Relaxed structures from a DFT study of the gas-phase silylation Ru(CH3)Cp(CO)2 + SiH4 → Ru(SiH3)(CH3)(CO)2 + CpH

They can include metastable forms and fragments. Learned potentials proposed many of the starting structures.

A free molecule (3 C, 6 H, 2 O, 1 Ru and 1 Si atoms, singlet), relaxed in ωB97X-D3(BJ):
13
pbc="F F F"
Ru 0.069 0.036 0.946
C 1.954 0.216 0.108
H 2.176 -0.197 -0.888
H 2.679 -0.227 0.822
H 2.154 1.309 0.066
C -0.133 -1.67 0.409
O -0.247 -2.75 0.034
C -1.679 0.088 1.811
O -2.731 0.101 2.253
Si -0.9 0.617 -1.051
H -0.198 0.108 -2.26
H -2.338 0.256 -1.199
H -0.806 2.113 -1.051

The products' complex (8 C, 12 H, 2 O, 1 Ru and 1 Si atoms, singlet), relaxed in ωB97X-D3(BJ):
24
pbc="F F F"
Ru 0.153 -0.034 -0.444
C -1.814 -0.626 -1.249
H -2.121 -1.584 -0.808
H -2.563 0.138 -1.001
H -1.801 -0.747 -2.342
C -1.588 -0.192 1.693
H -1.834 -0.152 2.775
C -0.857 1.046 1.187
H -1.328 2.025 1.074
C 0.535 0.899 1.466
H 1.272 1.692 1.593
C 0.782 -0.52 1.58
H 1.751 -0.987 1.753
C -0.462 -1.166 1.368
H -0.571 -2.252 1.378
C 0.768 -1.479 -1.525
O 1.089 -2.383 -2.143
C -0.065 1.277 -1.797
O -0.26 2.082 -2.583
Si 2.446 0.703 -0.733
H 3.359 0.165 0.318
H -2.513 -0.404 1.144
H 3.04 0.311 -2.043
H 2.582 2.188 -0.662
